Relaxed structures: Pt(111) on YOF(0001) (rhombohedral oxyfluoride structure)

The metal film is strained to fit the substrate, and the learned potential PET-MAD placed it. DFT then relaxed the substrate's upper half and the film's two nearest planes, with the rest of the film rigid.

The substrate's slab alone (28 F, 28 O and 28 Y atoms), relaxed in r2SCAN+rVV10:
84
Lattice="-1.893 9.8363 0 -7.572 -6.5575 0 0 0 31.5973" pbc="T T F"
F -5.68 -3.28 5.5
F -7.573 -0.001 5.5
F -3.787 -0.001 5.5
F -0.001 -0.001 5.5
F -5.68 3.277 5.5
F -1.894 3.277 5.5
F -3.787 6.556 5.5
Y -7.572 -2.187 6.562
Y -3.787 -2.187 6.562
Y -5.679 1.092 6.562
Y -1.893 1.092 6.562
Y -7.572 4.37 6.562
Y -3.787 4.37 6.562
Y -1.893 7.649 6.562
O -7.573 -4.373 7.127
O -5.68 -1.094 7.127
O -1.894 -1.094 7.127
O -7.573 2.185 7.127
O -3.787 2.185 7.127
O -5.68 5.463 7.127
O -1.894 5.463 7.127
O -7.572 -2.187 8.813
O -3.786 -2.187 8.813
O -5.679 1.092 8.813
O -1.893 1.092 8.813
O -7.572 4.371 8.813
O -3.786 4.371 8.813
O -1.893 7.65 8.813
Y -7.572 -4.372 9.375
Y -5.679 -1.094 9.375
Y -1.893 -1.094 9.375
Y -7.572 2.185 9.375
Y -3.786 2.185 9.375
Y -5.679 5.464 9.375
Y -1.893 5.464 9.375
F -5.679 -3.279 10.426
F -7.572 0 10.426
F -3.786 0 10.426
F 0 0 10.426
F -5.679 3.279 10.426
F -1.893 3.279 10.426
F -3.786 6.557 10.426
F -7.572 -4.372 11.783
F -5.679 -1.093 11.783
F -1.893 -1.093 11.783
F -7.572 2.186 11.783
F -3.786 2.186 11.783
F -5.679 5.465 11.783
F -1.893 5.465 11.783
Y -5.679 -3.28 12.832
Y -7.572 -0.001 12.832
Y -3.786 -0.001 12.832
Y 0 -0.001 12.832
Y -5.679 3.278 12.832
Y -1.893 3.278 12.832
Y -3.786 6.557 12.832
O -7.572 -2.187 13.394
O -3.787 -2.187 13.394
O -5.68 1.092 13.394
O -1.893 1.092 13.394
O -7.572 4.371 13.394
O -3.787 4.371 13.394
O -1.893 7.65 13.394
O -5.68 -3.28 15.077
O -7.573 -0.001 15.077
O -3.787 -0.001 15.077
O -0.001 -0.001 15.077
O -5.68 3.278 15.077
O -1.894 3.278 15.077
O -3.787 6.556 15.077
Y -7.573 -2.187 15.643
Y -3.787 -2.187 15.643
Y -5.68 1.092 15.643
Y -1.894 1.092 15.643
Y -7.573 4.371 15.643
Y -3.787 4.371 15.643
Y -1.894 7.649 15.643
F -7.573 -4.373 16.704
F -5.68 -1.094 16.704
F -1.894 -1.094 16.704
F -7.573 2.185 16.704
F -3.787 2.185 16.704
F -5.68 5.464 16.704
F -1.894 5.464 16.704

The strained film alone (52 Pt atoms), relaxed in r2SCAN+rVV10:
52
Lattice="-1.893 9.8363 0 -7.572 -6.5575 0 0 0 31.5973" pbc="T T F"
Pt -5.501 -4.525 18.97
Pt -3.899 -2.255 18.97
Pt -6.666 -2.003 18.97
Pt -2.298 0.015 18.97
Pt -5.064 0.267 18.97
Pt -7.831 0.519 18.97
Pt -0.696 2.285 18.97
Pt -3.462 2.537 18.97
Pt -6.229 2.789 18.97
Pt -8.996 3.042 18.97
Pt -1.861 4.807 18.97
Pt -4.627 5.059 18.97
Pt -3.026 7.329 18.97
Pt -6.955 -5.195 21.244
Pt -5.354 -2.925 21.244
Pt -8.12 -2.673 21.244
Pt -3.752 -0.655 21.244
Pt -6.519 -0.403 21.244
Pt -2.15 1.615 21.244
Pt -4.917 1.867 21.244
Pt -7.684 2.119 21.244
Pt -3.315 4.137 21.244
Pt -6.082 4.389 21.244
Pt -1.713 6.407 21.244
Pt -4.48 6.659 21.244
Pt -2.878 8.929 21.244
Pt -6.807 -3.595 23.485
Pt -2.439 -1.577 23.485
Pt -5.205 -1.325 23.485
Pt -7.972 -1.073 23.485
Pt -0.837 0.693 23.485
Pt -3.604 0.945 23.485
Pt -6.371 1.197 23.485
Pt -2.002 3.215 23.485
Pt -4.769 3.467 23.485
Pt -7.535 3.719 23.485
Pt -3.167 5.737 23.485
Pt -5.934 5.989 23.485
Pt -1.565 8.007 23.485
Pt -5.497 -4.52 25.752
Pt -3.895 -2.25 25.752
Pt -6.662 -1.997 25.752
Pt -2.293 0.02 25.752
Pt -5.06 0.272 25.752
Pt -7.827 0.525 25.752
Pt -0.691 2.29 25.752
Pt -3.458 2.542 25.752
Pt -6.225 2.795 25.752
Pt -8.992 3.047 25.752
Pt -1.856 4.812 25.752
Pt -4.623 5.064 25.752
Pt -3.021 7.334 25.752
